Relaxed structures: amorphous Ge20Se55Te25

A learned potential made each cell by melting and quenching, and DFT then relaxed it at 0 K.

A cell of the glass, with its volume free (Ge20Se55Te25), relaxed in r2SCAN+rVV10:
100
Lattice="14.8016 0 0 0 14.8016 0 0 0 14.8016" pbc="T T T"
Ge 12.595 4.106 0.363
Te 3.761 12.947 0.356
Se 1.72 6.399 0.491
Te 3.58 8.239 0.549
Te 7.173 11.305 0.595
Se 2.099 2.513 1.143
Se 11.863 6.266 1.078
Ge 3.17 4.659 1.223
Se 8.976 9.565 1.23
Se 10.184 13.139 1.15
Se 5.79 0.78 1.291
Te 14.581 12.764 1.318
Se 7.464 3.419 1.862
Se 8.063 5.683 2.204
Se 13.894 3.508 2.279
Te 11.873 14.613 2.34
Se 12.367 9.676 2.386
Ge 10.435 11.071 2.35
Ge 13.322 5.747 2.898
Te 4.594 9.32 2.931
Te 4.03 12.093 2.961
Se 0.385 7.235 3.198
Se 4.11 5.253 3.345
Te 0.638 0.097 3.635
Ge 5.792 3.545 3.556
Te 4.679 1.176 3.663
Se 1.034 10.94 3.72
Te 7.473 12.37 3.943
Se 8.19 0.233 4.091
Ge 8.77 5.274 4.44
Ge 13.682 10.13 4.35
Se 9.706 11.431 4.609
Se 10.737 3.935 4.694
Te 10.526 0.08 4.82
Se 12.31 5.684 5.059
Se 9.119 7.508 5.198
Ge 0.464 12.769 5.217
Se 14.297 7.986 5.3
Se 6.978 4.107 5.546
Te 0.594 2.111 5.558
Te 6.394 9.95 5.672
Se 13.027 11.934 5.734
Se 5.215 7.605 6.002
Te 3.206 2.701 6.187
Te 4.006 11.601 6.332
Se 1.682 13.06 7.158
Te 12.476 1.399 7.416
Se 1.673 5.886 7.49
Ge 9.471 7.138 7.493
Se 5.871 0.353 7.954
Ge 4.453 7.754 8.172
Se 13.727 8.716 8.164
Se 7.586 11.895 8.249
Ge 5.393 12.845 8.155
Se 11.255 5.734 8.255
Se 2.474 9.299 8.316
Te 9.841 1.352 8.39
Se 7.547 6.179 8.47
Se 10.116 9.202 8.483
Te 3.74 1.573 8.672
Se 3.609 5.612 8.82
Ge 0.847 7.566 8.971
Ge 11.861 7.793 9.277
Se 12.027 12.738 9.526
Te 13.946 0.732 9.605
Se 5.816 8.957 9.686
Te 0.548 3.137 9.887
Ge 10.086 14.113 9.963
Ge 3.866 10.204 10.202
Se 4.135 12.544 10.184
Se 8.197 12.733 10.378
Se 6.559 2.856 10.561
Ge 8.212 5.866 10.742
Se 14.549 10.584 10.889
Se 10.041 4.415 11.178
Se 0.997 6.832 11.189
Se 6.047 5.007 11.336
Se 12.048 7.485 11.599
Ge 12.158 12.973 11.92
Ge 1.024 9.023 12.152
Se 8.733 7.612 12.279
Ge 12.925 9.586 12.342
Se 5.874 14.537 12.345
Se 10.549 14.659 12.264
Se 3.243 9.755 12.465
Se 14.41 13.522 12.501
Te 3.493 0.696 12.625
Te 0.87 3.137 12.601
Te 7.372 1.752 12.728
Se 11.254 11.059 13.036
Se 6.559 10.321 13.082
Se 13.872 4.841 13.291
Te 6.489 7.81 13.535
Te 9.531 4.736 13.72
Se 14.448 8.92 14.08
Se 4.802 4.247 14.361
Se 14.083 14.763 14.435
Se 10.703 2.706 14.734
Se 1.596 11.673 14.72
Ge 4.138 1.994 14.797

A cell of the glass, with its volume free (Ge20Se55Te25), relaxed in r2SCAN+rVV10:
100
Lattice="14.9295 0 0 0 14.9295 0 0 0 14.9295" pbc="T T T"
Se 3.546 4.587 0.322
Ge 3.083 14.116 0.294
Se 1.185 8.972 0.368
Se 10.745 11.348 0.381
Ge 8.698 10.204 0.469
Ge 3.428 7.076 0.728
Se 5.26 8.833 0.845
Se 9.624 5.959 0.922
Se 12.649 8.26 0.897
Ge 5.541 1.798 0.987
Ge 1.598 11.074 1.408
Se 13.048 4.511 1.532
Se 14.432 12.201 1.581
Ge 0.406 14.391 1.634
Ge 14.701 7.818 1.943
Se 3.811 2.984 2.032
Ge 11.701 6.373 1.953
Se 13.839 1.131 2.31
Se 0.157 5.472 2.322
Se 8.873 2.957 2.525
Se 6.415 0.224 2.599
Se 8.735 9.174 2.59
Se 2.601 14.364 2.626
Ge 6.508 8.29 2.726
Ge 8.55 5.278 2.925
Se 6.279 5.879 2.941
Se 2.989 6.696 3.164
Se 2.748 10.96 3.497
Te 5.805 11.72 3.767
Ge 7.453 1.815 4.016
Se 14.803 8.834 4.072
Se 11.637 7.172 4.192
Ge 2.265 8.715 4.195
Te 11.782 10.627 4.32
Se 8.261 12.054 4.528
Ge 14.36 0.997 4.636
Se 5.742 9.364 4.738
Te 12.134 13.297 4.724
Se 1.291 2.439 5.062
Se 6.029 3.346 5.182
Te 9.713 5.838 5.193
Se 14.664 13.692 5.333
Se 9.09 0.761 5.381
Se 12.752 3.955 5.793
Se 12.433 1.641 5.894
Se 2.743 8.881 6.549
Te 8.013 13.669 6.489
Ge 0.02 3.72 6.629
Te 10.397 9.851 6.568
Te 5.246 1.502 6.813
Te 6.43 6.854 6.844
Se 0.566 6.003 6.969
Te 3.688 6.623 7.233
Se 14.461 10.993 7.685
Te 11.795 7.84 7.87
Se 2.495 14.318 7.925
Te 7.159 9.274 8.012
Te 9.234 3.164 8.123
Se 3.838 3.152 8.201
Te 11.122 13.635 8.161
Se 14.884 2.535 8.689
Ge 2.115 1.592 8.783
Ge 13.588 9.26 9.084
Te 7.515 1.335 9.215
Te 8.509 5.47 9.441
Ge 0.242 5.941 9.367
Se 13.254 14.343 9.405
Se 12.962 5.125 9.683
Ge 14.19 12.206 9.717
Se 5.199 11.384 9.809
Se 8.565 8.853 10.087
Se 0.488 8.14 10.151
Se 9.484 13.332 10.163
Ge 2.626 13.856 10.273
Se 1.936 4.662 10.422
Se 12.798 10.658 10.866
Se 4.838 13.4 11.008
Se 9.267 0.567 11.064
Se 2.29 1.124 11.119
Se 1.197 12.188 11.125
Te 4.686 9.45 11.436
Te 5.471 6.063 11.822
Ge 12.725 5.146 12.1
Te 9.142 5.211 12.121
Te 7.365 10.184 12.092
Te 13.948 1.875 12.163
Te 6.18 3.403 12.34
Te 2.8 6.225 12.34
Se 11.143 6.837 12.537
Se 11.761 3.056 12.673
Te 10.317 12.185 12.898
Se 14.691 5.608 13.335
Te 8.075 13.68 13.593
Se 8.421 8.514 13.691
Te 0.619 3.189 13.981
Se 4.915 0.249 14.191
Se 1.043 0.031 14.321
Se 7.146 3.138 14.713
Se 3.177 11.81 14.701
Se 6.875 11.687 14.789

A cell of the glass, with its volume free (Ge20Se55Te25), relaxed in r2SCAN+rVV10:
100
Lattice="14.7484 0 0 0 14.7484 0 0 0 14.7484" pbc="T T T"
Te 9.971 10.192 0.017
Te 14.297 11.78 0.019
Se 13.722 1.35 0.196
Ge 12.775 13.88 0.356
Se 6.521 2.263 0.882
Se 7.521 0.083 0.995
Te 3.905 11.289 0.991
Se 2.285 6.958 1.116
Se 11.413 6.644 1.167
Se 0.346 8.263 1.311
Te 7.898 11.549 1.329
Se 5.464 5.315 1.429
Te 2.237 2.193 1.452
Ge 13.715 6.353 1.689
Se 1.524 14.583 2.039
Ge 10.674 8.726 2.066
Ge 4.664 1.84 2.397
Se 11.998 13.773 2.605
Se 12.396 10.123 2.856
Te 12.615 1.516 3.056
Te 8.652 3.228 3.136
Se 5.074 14.365 3.083
Te 2.254 11.169 3.168
Se 9.016 7.754 3.433
Ge 6.478 4.594 3.488
Se 14.4 5.06 3.604
Se 5.554 9.283 3.697
Se 8.714 11.614 3.762
Se 4.701 3.246 4.306
Se 1.201 0.202 4.401
Ge 7.791 9.538 4.457
Se 2.876 6.557 4.584
Ge 3.458 14.254 4.801
Se 0.378 8.759 5.061
Ge 12.805 9.379 5.106
Ge 4.885 7.508 5.157
Se 6.789 6.061 5.337
Se 3.572 11.927 5.262
Ge 14.112 6.634 5.353
Se 9.869 14.555 5.427
Te 14.115 12.655 5.478
Te 9.632 4.036 5.583
Se 11.83 7.259 5.569
Te 11.824 1.353 5.871
Se 12.181 11.129 6.516
Se 4.089 0.74 6.726
Se 8.343 9.785 6.805
Te 2.404 4.936 7.091
Se 13.559 14.492 7.064
Te 7.616 2.699 7.153
Se 4.648 8.484 7.336
Se 14.713 5.704 7.447
Ge 8.727 0.375 7.489
Se 7.212 13.275 7.505
Ge 6.86 8.48 8.146
Te 3.135 13.536 8.102
Se 11.036 4.984 8.528
Se 7.678 6.261 8.454
Te 14.695 8.779 8.691
Se 0.249 11.412 8.928
Se 10.751 8.856 9.018
Se 10.379 0.332 9.205
Se 10.571 12.724 9.161
Se 5.584 2.011 9.297
Te 1.855 3.438 9.522
Ge 9.752 6.779 9.47
Se 9.783 3.493 9.856
Se 3.229 9.538 9.949
Te 6.491 12.732 9.863
Se 4.806 5.917 10.23
Se 6.959 9.208 10.434
Te 3.734 0.01 10.515
Te 12.79 8.203 10.498
Ge 4.879 8.173 11.008
Se 12.959 1.72 11.145
Ge 0.993 12.007 11.095
Te 8.97 12.188 11.09
Te 13.497 4.209 11.167
Ge 2.738 5.213 11.162
Se 1.188 14.376 11.323
Te 6.434 2.826 11.508
Se 3.16 11.164 11.721
Ge 10.94 4.429 11.767
Se 9.899 6.573 11.891
Se 1.276 6.982 11.953
Se 7.867 0.798 12.055
Se 13.835 11.239 12.349
Se 6.543 11.976 13.12
Se 2.973 4.042 13.245
Ge 11.965 1.546 13.292
Se 4.517 8.303 13.338
Se 11.062 14.1 13.464
Ge 6.554 14.256 13.607
Se 4.361 0.49 13.765
Se 10.476 3.308 13.826
Ge 1.484 5.733 13.98
Te 6.937 8.344 14.12
Te 2.74 13.253 14.126
Te 7.322 5.66 14.448
Se 14.123 4.836 14.658

A cell of the glass, with its volume free (Ge20Se55Te25), relaxed in r2SCAN+rVV10:
100
Lattice="14.6772 0 0 0 14.6772 0 0 0 14.6772" pbc="T T T"
Se 10.509 5.998 0.075
Se 4.289 3.315 0.168
Te 2.14 10.636 0.299
Se 13.941 1.223 0.533
Te 8.929 7.962 0.541
Se 5.727 12.672 0.749
Ge 6.25 2.341 1.125
Se 10.93 13.632 1.14
Se 2.092 14.133 1.263
Se 0.955 4.198 1.651
Te 11.051 9.745 1.739
Ge 3.585 12.347 1.711
Se 7.578 4.076 2.049
Te 13.483 6.52 2.415
Se 0.843 8.259 2.418
Se 6.815 9.54 2.353
Ge 13.959 2.662 2.471
Se 13.435 11.338 2.548
Ge 6.308 11.791 2.882
Te 11.716 3.848 3.047
Se 5.618 1.207 3.099
Te 10.286 1.435 3.398
Te 2.88 4.444 3.414
Se 11.634 8.049 3.484
Se 8.092 13.109 3.691
Se 4.179 11.902 3.97
Ge 6.98 2.921 4.055
Se 8.35 6.557 4.229
Te 12.637 13.137 4.228
Se 0.158 1.488 4.336
Te 14.671 9.741 4.27
Ge 7.523 8.709 4.476
Se 4.093 7.618 5.029
Se 8.849 2.111 5.342
Ge 1.68 3.077 5.27
Se 5.567 4.121 5.523
Se 9.26 9.942 5.61
Ge 8.271 12.076 5.824
Se 5.778 8.996 6.015
Te 12.471 11.251 6.27
Se 3.206 1.675 6.439
Te 2.28 8.727 6.48
Se 1.327 13.29 6.462
Te 7.43 5.501 6.655
Se 6.184 12.15 6.982
Se 0.935 4.551 7.079
Se 11.866 5.039 7.089
Te 10.615 7.296 7.307
Se 9.565 13.373 7.338
Ge 1.465 0.62 7.711
Ge 14.483 12.043 7.786
Se 3.135 4.829 7.95
Se 12.585 0.149 7.995
Se 6.47 1.14 7.974
Se 14.154 1.955 8.001
Te 10.499 3.298 8.244
Te 12.94 8.627 8.159
Ge 7.419 13.657 8.361
Ge 2.89 7.133 8.514
Se 0.853 10.186 8.794
Se 6.633 4.796 9.191
Se 5.032 7.853 9.206
Se 13.468 13.282 9.524
Se 8.191 8.968 9.572
Te 4.334 10.377 9.578
Ge 6.833 2.569 9.849
Se 1.921 0.396 10.003
Te 4.11 13.738 10.215
Te 13.264 5.243 10.354
Se 1.403 7.347 10.419
Ge 6.773 10.628 10.487
Ge 12.363 9.483 10.597
Se 7.427 12.947 10.647
Se 11.274 3.67 10.705
Se 10.636 11.155 10.663
Se 8.823 1.58 10.845
Se 5.04 2.192 11.397
Te 14.528 10.64 11.539
Se 11.456 7.484 11.641
Se 1.844 3.694 11.704
Ge 2.535 5.958 11.993
Se 4.903 6.144 11.998
Te 8.671 8.192 12.171
Se 12.035 14.46 12.19
Te 3.178 12.057 12.335
Se 14.372 4.259 12.473
Ge 11.404 12.178 12.655
Se 7.049 10.13 12.845
Ge 5.425 3.988 12.876
Ge 8.615 2.332 13.125
Se 7.728 4.526 13.2
Se 13.118 10.97 13.72
Te 3.14 14.593 13.661
Se 1.833 6.814 14.125
Te 3.77 8.529 14.092
Se 10.71 2.756 14.16
Se 7.305 0.782 14.326
Te 12.763 7.049 14.335
Te 9.358 12.306 14.264
Ge 11.773 0.647 14.364

A cell of the glass, with its volume free (Ge20Se55Te25), relaxed in r2SCAN+rVV10:
100
Lattice="14.6286 0 0 0 14.6286 0 0 0 14.6286" pbc="T T T"
Te 13.439 2.385 0.148
Se 11.332 9.78 0.563
Ge 2.327 11.184 0.76
Ge 5.648 12.998 0.855
Se 6.506 0.568 0.967
Te 8.97 3.664 1.317
Se 2.246 5.679 1.407
Te 11.178 13.127 1.442
Se 0.056 11.413 1.477
Se 3.372 13.149 1.621
Ge 1.495 7.897 1.676
Se 3.424 9.295 1.659
Se 8.632 7.797 1.788
Se 11.351 0.956 2
Se 12.322 6.093 2.049
Ge 10.951 8.042 2.172
Se 7.172 11.85 2.305
Ge 8.16 5.663 2.782
Se 5.795 6.082 2.876
Te 9.08 1.833 3.446
Te 0.552 14.349 3.534
Se 0.475 8.51 3.709
Te 2.805 4.917 3.773
Ge 13.209 7.124 3.996
Se 2.478 1.261 4.136
Te 0.239 3.949 4.274
Se 6.424 2.693 4.488
Se 11.395 8.622 4.451
Te 1.661 12.035 4.539
Te 6.226 12.936 4.495
Se 7.306 9.055 4.706
Te 11.575 2.184 4.875
Se 9.259 5.51 4.865
Ge 5.841 7.181 4.992
Te 12.529 12.879 5.027
Se 3.612 7.97 5.063
Te 10.09 11.458 5.433
Se 13.693 5.643 5.782
Ge 7.555 4.138 5.882
Ge 6.12 10.689 5.914
Se 14.324 11.415 6.141
Te 8.938 13.906 6.094
Se 3.917 9.926 6.392
Ge 2.128 1.585 6.504
Se 3.634 3.48 6.713
Se 6.145 5.783 6.893
Se 14.437 2.122 6.987
Te 10.993 3.748 7.117
Te 5.421 14.627 7.344
Se 1.199 8.495 7.475
Se 8.663 2.871 7.628
Se 9.307 8.077 7.57
Se 2.285 5.143 7.691
Se 2.911 14.301 7.718
Te 11.326 13.85 7.889
Se 7.15 11.126 8.052
Se 7.394 8.862 8.654
Se 12.469 10.327 8.787
Se 12.592 6.722 8.923
Te 13.64 0.684 8.986
Ge 14.063 8.589 9.052
Ge 10.98 8.477 9.196
Ge 2.515 8.908 9.451
Te 3.443 11.346 9.629
Se 6.329 0.569 9.736
Ge 3.436 5.435 9.771
Se 4.44 7.602 9.817
Se 10.132 0.437 9.91
Se 5.094 3.749 9.869
Se 1.148 12.39 9.929
Se 8.235 5.649 10.423
Se 1.448 1.771 10.508
Te 8.15 13.603 10.473
Te 0.173 3.961 10.8
Se 0.754 8.616 11.002
Se 11.039 3.367 11.366
Se 10.254 8.972 11.375
Ge 6.513 4.521 11.647
Se 2.107 5.244 11.749
Ge 8.743 7.263 12.104
Ge 0.77 12.039 12.259
Se 7.373 2.433 12.459
Te 11.922 5.376 12.544
Se 13.251 10.986 12.458
Se 4.046 0.181 12.633
Te 12.279 1.328 12.577
Ge 1.841 1.046 12.839
Se 6.75 8.269 12.767
Se 2.64 10.842 13.063
Se 5.934 11.961 13.369
Se 0.328 13.978 13.548
Te 5.594 5.961 13.62
Te 9.898 13.371 13.609
Ge 5.473 1.762 13.778
Se 9.924 6.14 13.897
Te 8.279 11.117 13.921
Se 1.41 2.838 14.309
Se 0.135 7.926 14.355
Se 4.35 3.574 14.619
Ge 13.633 9.982 14.56

A cell of the glass, with its volume free (Ge20Se55Te25), relaxed in r2SCAN+rVV10:
100
Lattice="14.7771 0 0 0 14.7771 0 0 0 14.7771" pbc="T T T"
Se 10.071 0.703 0.198
Te 13.487 3.532 0.355
Se 0.847 7.128 0.616
Se 5.65 12.083 0.66
Ge 1.902 9.261 0.837
Se 11.118 4.208 1.438
Se 11.011 11.875 1.408
Ge 9.455 7.492 1.71
Se 11.68 8.332 1.686
Se 2.113 12.706 1.748
Ge 11.3 14.229 1.796
Se 13.648 14.4 1.807
Se 7.536 8.929 2.012
Te 0.269 10.98 1.967
Ge 8.745 1.152 2.128
Ge 5.909 2.435 2.08
Se 6.598 0.163 2.266
Se 8.076 3.424 2.327
Se 3.77 9.096 2.282
Ge 4.093 11.445 2.307
Te 14.149 2.032 2.534
Te 1.768 5.889 2.644
Se 4.173 2.924 3.667
Se 10.195 0.205 3.767
Se 9.377 6.378 3.807
Se 5.35 6.511 4.045
Ge 7.41 7.687 4.067
Te 9.126 10.78 4.157
Se 13.028 6.056 4.408
Se 4.92 12.186 4.395
Se 1.679 14.406 4.517
Se 0.403 6.881 4.556
Se 1.601 10.305 5.108
Te 13.084 11.394 5.341
Ge 2.722 12.432 5.294
Se 5.466 2.901 5.62
Te 1.026 3.214 5.566
Se 7.645 9.384 5.728
Ge 5.383 5.262 6.086
Te 12.643 3.995 6.239
Se 12.507 14.721 6.213
Te 10.609 11.197 6.486
Te 0.752 0.698 6.783
Te 10.709 8.189 7.026
Se 3.263 5.498 7.184
Ge 2.644 10.121 7.231
Se 7.133 6.283 7.292
Se 4.831 9.092 7.277
Te 8.36 13.905 7.455
Se 11.555 1.582 7.568
Se 10.851 5.317 7.629
Se 2.961 12.451 7.658
Te 13.642 12.943 7.798
Se 14.531 4.59 7.877
Te 5.809 14.751 8.186
Te 13.071 8.766 8.285
Ge 3.66 7.424 8.509
Te 2.69 1.661 8.697
Se 8.591 2.874 8.719
Se 1.583 8.605 8.725
Ge 7.415 4.888 9.217
Se 13.754 0.301 9.694
Ge 6.624 1.912 9.691
Te 12.915 5.694 9.743
Te 9.947 13.959 9.676
Se 8.013 8.482 9.86
Te 5.004 11.001 9.877
Se 5.39 3.915 10.009
Se 11.703 9.665 10.308
Se 2.854 14.535 10.362
Se 0.48 11.578 10.569
Se 8.643 6.354 10.696
Se 4.495 6.958 10.677
Se 8.687 12.064 10.942
Te 0.823 6.02 10.967
Ge 5.941 8.842 10.968
Ge 0.579 14.006 11.002
Te 12.552 3.222 11.108
Se 1.537 3.637 11.365
Ge 13.227 10.948 11.634
Se 6.712 0.785 11.806
Te 9.981 3.547 12.036
Se 5.017 12.44 12.018
Se 12.159 12.907 12.455
Se 12.262 6.362 13.146
Se 8.473 12.895 13.103
Se 10.012 9.613 13.24
Se 6.215 8.926 13.314
Se 0.314 14.36 13.363
Te 7.275 2.531 13.543
Se 13.922 9.564 13.473
Se 2.47 10.235 13.517
Ge 4.767 10.775 13.656
Ge 10.492 11.865 13.844
Te 2.485 0.786 13.967
Te 1.591 3.371 14.005
Ge 10.495 5.067 14.128
Ge 11.906 8.488 14.1
Se 8.611 6.432 14.539
Se 5.013 3.059 14.723
